Relaxed structures from a DFT study of the bcc Mo(110) / fcc Rh(111) junction

They can include metastable forms and reference structures, such as a clean host or a free molecule. Learned potentials proposed many of the starting structures, and made any amorphous part.

The stack (Mo45Rh55), relaxed in r2SCAN under constraints:
100
Lattice="4.5553 0 0 -2.2777 14.4797 0 0 0 33" pbc="T T F"
Mo 2.278 0 6.5
Mo 0 1.609 6.5
Mo 2.278 3.218 6.5
Mo 0 4.827 6.5
Mo 2.278 6.435 6.5
Mo 0 8.044 6.5
Mo 2.278 9.653 6.5
Mo 0 11.262 6.5
Mo 2.278 12.871 6.5
Mo 0 0 8.685
Mo 2.278 1.609 8.685
Mo 0 3.218 8.685
Mo 2.278 4.827 8.685
Mo 0 6.435 8.685
Mo 2.278 8.044 8.685
Mo 0 9.653 8.685
Mo 2.278 11.262 8.685
Mo 0 12.871 8.685
Mo 2.243 0 10.87
Mo -0.028 1.61 10.872
Mo 2.27 3.218 10.876
Mo 0.017 4.824 10.874
Mo 2.311 6.434 10.869
Mo 0.034 8.045 10.869
Mo 2.297 9.655 10.874
Mo -0.005 11.263 10.877
Mo 2.251 12.87 10.872
Mo 4.485 0 13.05
Mo 0.071 6.432 13.047
Mo 2.35 8.048 13.047
Mo 2.221 1.612 13.057
Mo -0.015 3.218 13.071
Mo 2.314 4.819 13.064
Mo 0.04 9.662 13.063
Mo 2.266 11.263 13.073
Mo -0.055 12.868 13.058
Mo 2.137 0.002 15.199
Mo -0.124 1.589 15.217
Mo 2.235 3.197 15.243
Mo 0.08 4.842 15.226
Mo 2.42 6.443 15.191
Mo 0.144 8.036 15.189
Mo 2.366 9.635 15.224
Mo -0.034 11.282 15.246
Mo 2.157 12.895 15.22
Rh 3.574 0.012 17.346
Rh 1.016 6.594 17.343
Rh 3.292 7.913 17.341
Rh 1.28 1.351 17.373
Rh 3.329 5.295 17.434
Rh 1.047 9.215 17.426
Rh -1.001 13.153 17.381
Rh 3.5 2.666 17.469
Rh 1.127 3.989 17.503
Rh -1.16 10.517 17.501
Rh 1.215 11.84 17.478
Rh 1.904 0.016 19.675
Rh 4.182 1.321 19.697
Rh 1.897 2.634 19.717
Rh -0.403 3.953 19.725
Rh 1.852 5.276 19.71
Rh -0.442 6.596 19.675
Rh 1.834 7.914 19.673
Rh -0.428 9.233 19.709
Rh 1.873 10.556 19.726
Rh -0.383 11.876 19.717
Rh 1.904 13.19 19.698
Rh 0.377 0.018 21.917
Rh 2.652 1.333 21.921
Rh 0.368 2.652 21.931
Rh 2.635 3.973 21.934
Rh 0.347 5.291 21.927
Rh 2.619 6.603 21.914
Rh 0.342 7.913 21.914
Rh 2.625 9.225 21.927
Rh 0.357 10.543 21.934
Rh 2.645 11.863 21.931
Rh 0.374 13.183 21.922
Rh 3.397 0.018 24.119
Rh 1.12 1.335 24.119
Rh 3.397 2.651 24.119
Rh 1.12 3.967 24.119
Rh 3.397 5.284 24.119
Rh 1.12 6.6 24.119
Rh -1.158 7.916 24.119
Rh 1.12 9.233 24.119
Rh -1.158 10.549 24.119
Rh 1.12 11.865 24.119
Rh -1.158 13.182 24.119
Rh 1.878 0.018 26.339
Rh 4.156 1.335 26.339
Rh 1.878 2.651 26.339
Rh -0.399 3.967 26.339
Rh 1.878 5.284 26.339
Rh -0.399 6.6 26.339
Rh 1.878 7.916 26.339
Rh -0.399 9.233 26.339
Rh 1.878 10.549 26.339
Rh -0.399 11.865 26.339
Rh 1.878 13.182 26.339

The stack (Mo45Rh55), relaxed in r2SCAN under constraints:
100
Lattice="4.5553 0 0 -2.2777 14.4797 0 0 0 33" pbc="T T F"
Mo 2.278 0 6.5
Mo 0 1.609 6.5
Mo 2.278 3.218 6.5
Mo 0 4.827 6.5
Mo 2.278 6.435 6.5
Mo 0 8.044 6.5
Mo 2.278 9.653 6.5
Mo 0 11.262 6.5
Mo 2.278 12.871 6.5
Mo 0 0 8.685
Mo 2.278 1.609 8.685
Mo 0 3.218 8.685
Mo 2.278 4.827 8.685
Mo 0 6.435 8.685
Mo 2.278 8.044 8.685
Mo 0 9.653 8.685
Mo 2.278 11.262 8.685
Mo 0 12.871 8.685
Mo 2.294 0.003 10.875
Mo -0.009 1.61 10.876
Mo 2.249 3.217 10.871
Mo -0.035 4.827 10.869
Mo 2.252 6.436 10.872
Mo -0.004 8.043 10.876
Mo 2.298 9.65 10.873
Mo 0.036 11.26 10.868
Mo 2.312 12.873 10.869
Mo 2.207 4.827 13.049
Mo 2.351 11.258 13.045
Mo 0.07 12.877 13.047
Mo 0.033 0.01 13.066
Mo 2.258 1.61 13.072
Mo -0.059 3.215 13.056
Mo -0.053 6.438 13.058
Mo 2.268 8.041 13.073
Mo 0.042 9.643 13.061
Mo 2.15 3.24 15.219
Mo -0.14 4.825 15.2
Mo 2.158 6.411 15.225
Mo 2.37 9.668 15.222
Mo 0.145 11.266 15.184
Mo 2.417 12.861 15.19
Mo 0.072 14.467 15.234
Mo -0.055 1.636 15.251
Mo -0.03 8.025 15.253
Rh 1.309 4.801 17.336
Rh -1.272 11.38 17.319
Rh 1.008 12.698 17.329
Rh 3.571 3.457 17.362
Rh 3.565 6.142 17.372
Rh 1.037 10.078 17.405
Rh -1.23 13.993 17.433
Rh 3.41 0.82 17.505
Rh 1.235 2.141 17.46
Rh 1.218 7.453 17.478
Rh -1.167 8.778 17.499
Rh 1.87 0.856 19.739
Rh 4.178 2.18 19.728
Rh 1.914 3.492 19.701
Rh -0.362 4.8 19.677
Rh 1.912 6.107 19.71
Rh -0.383 7.421 19.732
Rh 1.863 8.746 19.737
Rh -0.44 10.067 19.713
Rh 1.822 11.381 19.669
Rh -0.454 12.697 19.677
Rh 1.841 14.013 19.722
Rh 1.11 2.17 21.948
Rh 3.386 3.484 21.936
Rh 1.107 4.795 21.933
Rh 3.387 6.107 21.938
Rh 1.111 7.423 21.949
Rh -1.169 8.742 21.948
Rh 1.105 10.062 21.934
Rh -1.175 11.379 21.921
Rh 1.103 12.694 21.922
Rh -1.172 14.011 21.938
Rh 3.386 0.852 21.95
Rh 0.355 0.846 24.129
Rh 2.632 2.162 24.129
Rh 0.355 3.479 24.129
Rh 2.632 4.795 24.129
Rh 0.355 6.111 24.129
Rh 2.632 7.428 24.129
Rh 0.355 8.744 24.129
Rh 2.632 10.06 24.129
Rh 0.355 11.377 24.129
Rh -1.923 12.693 24.129
Rh 0.355 14.009 24.129
Rh 1.874 0.846 26.349
Rh 4.151 2.162 26.349
Rh 1.874 3.479 26.349
Rh -0.404 4.795 26.349
Rh 1.874 6.111 26.349
Rh -0.404 7.428 26.349
Rh 1.874 8.744 26.349
Rh -0.404 10.06 26.349
Rh 1.874 11.377 26.349
Rh -0.404 12.693 26.349
Rh 1.874 14.009 26.349

The stack (Mo45Rh53), relaxed in r2SCAN under constraints:
98
Lattice="4.5553 0 0 -2.2777 14.4797 0 0 0 33" pbc="T T F"
Mo 2.278 0 6.5
Mo 0 1.609 6.5
Mo 2.278 3.218 6.5
Mo 0 4.827 6.5
Mo 2.278 6.435 6.5
Mo 0 8.044 6.5
Mo 2.278 9.653 6.5
Mo 0 11.262 6.5
Mo 2.278 12.871 6.5
Mo 0 0 8.685
Mo 2.278 1.609 8.685
Mo 0 3.218 8.685
Mo 2.278 4.827 8.685
Mo 0 6.435 8.685
Mo 2.278 8.044 8.685
Mo 0 9.653 8.685
Mo 2.278 11.262 8.685
Mo 0 12.871 8.685
Mo -0.021 1.611 10.854
Mo 2.262 3.227 10.861
Mo -0.005 4.839 10.873
Mo 2.285 6.445 10.884
Mo 0.013 8.046 10.889
Mo 2.289 9.647 10.887
Mo 0.001 11.251 10.879
Mo 2.267 12.859 10.866
Mo -0.019 14.474 10.857
Mo 2.222 1.61 13.011
Mo -0.043 3.222 13.028
Mo -0.031 12.866 13.044
Mo 2.226 14.477 13.017
Mo 2.261 4.833 13.061
Mo 0.013 6.44 13.09
Mo 2.307 8.045 13.102
Mo 0.024 9.651 13.098
Mo 2.277 11.257 13.078
Mo 2.175 0.02 15.169
Mo -0.11 1.602 15.16
Mo 2.189 3.187 15.186
Mo -0.038 4.788 15.238
Mo 2.211 12.908 15.212
Mo 2.312 6.408 15.284
Mo 0.082 8.039 15.302
Mo 2.343 9.67 15.295
Mo -0.001 11.297 15.264
Rh 0.4 0.107 17.232
Rh 2.677 1.576 17.229
Rh 0.4 3.058 17.237
Rh 2.695 4.607 17.247
Rh 0.46 6.262 17.244
Rh 2.768 8.001 17.239
Rh 0.485 9.766 17.241
Rh 2.721 11.469 17.245
Rh 0.409 13.074 17.243
Rh 1.777 0.217 19.478
Rh 4.058 1.549 19.474
Rh 1.77 2.88 19.48
Rh -0.531 4.205 19.502
Rh 1.715 5.524 19.529
Rh 1.699 10.734 19.544
Rh -0.548 12.049 19.518
Rh 1.759 13.37 19.493
Rh -0.59 6.836 19.555
Rh 1.675 8.135 19.571
Rh -0.598 9.43 19.566
Rh 3.257 0.223 21.719
Rh 0.981 1.541 21.717
Rh 3.255 2.86 21.72
Rh 0.973 4.177 21.731
Rh 3.245 5.493 21.747
Rh 0.97 12.07 21.742
Rh -1.302 13.385 21.728
Rh 0.96 6.808 21.763
Rh 3.232 8.123 21.772
Rh 0.956 9.439 21.77
Rh -1.314 10.754 21.758
Rh 0.213 0.224 23.937
Rh 2.491 1.54 23.937
Rh 0.213 2.857 23.937
Rh 2.49 4.173 23.937
Rh 0.213 5.489 23.937
Rh 2.49 6.806 23.937
Rh 0.213 8.122 23.937
Rh 2.49 9.438 23.937
Rh 0.213 10.755 23.937
Rh 2.49 12.071 23.937
Rh 0.213 13.387 23.937
Rh 1.732 0.224 26.157
Rh 4.01 1.54 26.157
Rh 1.732 2.857 26.157
Rh -0.546 4.173 26.157
Rh 1.732 5.489 26.157
Rh -0.546 6.806 26.157
Rh 1.732 8.122 26.157
Rh -0.546 9.438 26.157
Rh 1.732 10.755 26.157
Rh -0.546 12.071 26.157
Rh 1.732 13.387 26.157

One of the parted halves (Mo45), relaxed in r2SCAN with the first 18 atoms held:
45
Lattice="4.5553 0 0 -2.2777 14.4797 0 0 0 33" pbc="T T F"
Mo 2.278 0 6.5
Mo 0 1.609 6.5
Mo 2.278 3.218 6.5
Mo 0 4.827 6.5
Mo 2.278 6.435 6.5
Mo 0 8.044 6.5
Mo 2.278 9.653 6.5
Mo 0 11.262 6.5
Mo 2.278 12.871 6.5
Mo 0 0 8.685
Mo 2.278 1.609 8.685
Mo 0 3.218 8.685
Mo 2.278 4.827 8.685
Mo 0 6.435 8.685
Mo 2.278 8.044 8.685
Mo 0 9.653 8.685
Mo 2.278 11.262 8.685
Mo 0 12.871 8.685
Mo 2.278 0 10.873
Mo 0 1.608 10.873
Mo 2.278 3.218 10.873
Mo 0 4.826 10.873
Mo 2.277 6.435 10.873
Mo 0 8.044 10.873
Mo 2.278 9.653 10.873
Mo 0 11.262 10.873
Mo 2.277 12.871 10.873
Mo 0 0 13.08
Mo 2.278 1.61 13.081
Mo 0 3.218 13.08
Mo 2.277 4.827 13.081
Mo -0.001 6.436 13.08
Mo 2.277 8.044 13.08
Mo -0.001 9.653 13.08
Mo 2.277 11.262 13.08
Mo 0 12.871 13.081
Mo 2.278 -0.001 15.136
Mo 0 1.608 15.136
Mo 2.278 3.218 15.135
Mo 0 4.827 15.136
Mo 2.277 6.436 15.136
Mo 0 8.044 15.136
Mo 2.277 9.654 15.135
Mo 0 11.262 15.136
Mo 2.277 12.87 15.136

One of the parted halves (Rh55), relaxed in r2SCAN with the first 22 atoms held:
55
Lattice="4.5553 0 0 -2.2777 14.4797 0 0 0 33" pbc="T T F"
Rh 3.397 0.018 24.119
Rh 1.12 1.335 24.119
Rh 3.397 2.651 24.119
Rh 1.12 3.967 24.119
Rh 3.397 5.284 24.119
Rh 1.12 6.6 24.119
Rh -1.158 7.916 24.119
Rh 1.12 9.233 24.119
Rh -1.158 10.549 24.119
Rh 1.12 11.865 24.119
Rh -1.158 13.182 24.119
Rh 1.878 0.018 26.339
Rh 4.156 1.335 26.339
Rh 1.878 2.651 26.339
Rh -0.399 3.967 26.339
Rh 1.878 5.284 26.339
Rh -0.399 6.6 26.339
Rh 1.878 7.916 26.339
Rh -0.399 9.233 26.339
Rh 1.878 10.549 26.339
Rh -0.399 11.865 26.339
Rh 1.878 13.182 26.339
Rh 3.402 0.013 17.507
Rh 1.124 1.329 17.507
Rh 3.401 2.646 17.507
Rh 1.124 3.962 17.507
Rh 3.401 5.279 17.507
Rh 1.124 6.595 17.507
Rh -1.154 7.911 17.507
Rh 1.124 9.228 17.507
Rh -1.154 10.544 17.507
Rh 1.124 11.86 17.507
Rh -1.154 13.177 17.507
Rh 1.88 0.016 19.692
Rh 4.158 1.332 19.692
Rh 1.88 2.648 19.692
Rh -0.398 3.965 19.692
Rh 1.88 5.281 19.692
Rh -0.398 6.597 19.692
Rh 1.88 7.914 19.692
Rh -0.398 9.23 19.692
Rh 1.88 10.546 19.692
Rh -0.398 11.863 19.692
Rh 1.88 13.179 19.692
Rh 0.361 0.017 21.907
Rh 2.638 1.334 21.907
Rh 0.361 2.65 21.907
Rh 2.638 3.966 21.907
Rh 0.361 5.283 21.907
Rh 2.638 6.599 21.907
Rh 0.361 7.915 21.907
Rh 2.638 9.232 21.907
Rh 0.361 10.548 21.907
Rh 2.638 11.864 21.907
Rh 0.361 13.181 21.907
